Relaxed surfaces of Ni5O6Li2 (P-3m1)

Miller indices refer to the conventional cell with roughly a = 3.0 Å, c = 29.5 Å. A slab's termination, or an adsorbate's site, needn't be the most stable one. Unless it was free, the lattice is the bulk crystal's, which may come from another functional.

A (10-18) slab (20 Li, 50 Ni and 60 O atoms), relaxed in r2SCAN+rVV10+U:
130
Lattice="2.9852 0 0 0 36.0722 0 0 0 23.9632" pbc="T T F"
Li 1.493 15.228 6.139
O 1.493 13.407 6.412
O 0 15.994 7.082
Ni 1.493 11.85 7.176
Li 1.493 6.523 7.374
Li 0 14.063 7.377
Ni 1.493 17.365 7.371
O 0 18.801 7.444
Li 0 9.23 7.474
Ni 1.493 20.214 7.538
O 0 21.648 7.587
Ni 1.493 23.077 7.687
O 0 24.512 7.742
Ni 1.493 25.946 7.844
O 0 27.382 7.901
O 0 5.519 7.99
Ni 1.493 28.816 8.007
O 0 30.25 8.067
Ni 1.493 4.088 8.242
O 0 11.046 8.23
Ni 1.493 31.678 8.177
O 0 33.108 8.237
O 1.493 8.332 8.283
Ni 1.493 34.522 8.339
Ni 1.493 1.271 8.418
O 0 2.695 8.367
O 0 35.946 8.372
O 1.493 14.174 9.276
Ni 0 15.641 9.261
Li 1.493 10.784 9.387
O 1.493 17.113 9.405
Li 1.493 6.799 9.486
Ni 0 18.585 9.491
Li 0 13.05 9.563
O 1.493 20.042 9.59
Ni 0 8.759 9.682
Ni 0 21.489 9.654
O 1.493 22.934 9.743
Li 0 5.183 9.822
Ni 0 24.376 9.812
O 1.493 25.817 9.901
Ni 0 27.258 9.973
O 1.493 28.698 10.063
Ni 0 30.14 10.141
O 1.493 31.583 10.233
Ni 0 33.027 10.317
O 1.493 4.262 10.373
O 1.493 34.474 10.398
O 1.493 1.307 10.483
Ni 0 2.746 10.459
Ni 0 35.916 10.463
O 0 6.998 10.689
O 1.493 9.571 10.862
O 0 12.552 11.383
Ni 1.493 14.07 11.352
O 0 15.535 11.416
Ni 1.493 16.99 11.471
O 0 18.454 11.568
Li 1.493 11.543 11.73
Ni 1.493 19.91 11.652
O 0 21.362 11.74
Ni 1.493 22.808 11.819
Li 0 5.55 11.942
O 0 24.253 11.901
Ni 1.493 7.66 11.982
Li 0 9.77 12.021
Ni 1.493 25.697 11.982
O 0 27.14 12.062
Ni 1.493 28.585 12.144
Li 1.493 3.778 12.233
O 0 30.031 12.223
Ni 1.493 31.483 12.311
O 0 32.94 12.395
Ni 1.493 34.403 12.493
O 0 35.858 12.547
Ni 1.493 1.251 12.611
O 0 2.769 12.58
O 1.493 5.75 13.101
O 0 8.322 13.274
Ni 0 12.575 13.504
O 1.493 14.014 13.481
Ni 0 15.477 13.501
O 1.493 11.058 13.59
O 1.493 16.919 13.565
Ni 0 18.366 13.647
O 1.493 19.81 13.731
Ni 0 21.253 13.822
O 1.493 22.695 13.9
Ni 0 24.135 13.99
Li 0 10.138 14.141
O 1.493 25.576 14.063
Ni 0 27.017 14.151
O 1.493 28.459 14.221
Ni 0 6.562 14.281
Ni 0 29.904 14.309
Li 0 2.271 14.4
O 1.493 31.351 14.373
Li 1.493 8.522 14.477
Ni 0 32.808 14.473
Li 1.493 4.537 14.576
O 1.493 34.28 14.559
O 1.493 1.146 14.687
Ni 0 35.752 14.703
Ni 1.493 14.05 15.546
O 0 12.626 15.597
O 0 15.447 15.591
Ni 1.493 16.871 15.625
O 0 4.275 15.734
O 1.493 6.989 15.68
Ni 1.493 11.232 15.721
O 0 18.285 15.726
Ni 1.493 19.715 15.786
O 0 21.143 15.896
O 0 9.802 15.974
Ni 1.493 22.577 15.956
O 0 24.011 16.062
Ni 1.493 25.447 16.119
O 0 26.881 16.221
Ni 1.493 28.316 16.276
O 0 29.745 16.376
Ni 1.493 31.179 16.425
Li 0 6.091 16.49
O 0 32.592 16.519
Li 0 1.258 16.587
Li 1.493 8.798 16.59
Ni 1.493 34.028 16.592
Ni 1.493 3.471 16.787
O 0 35.399 16.882
O 1.493 1.913 17.551
Li 1.493 0.092 17.824
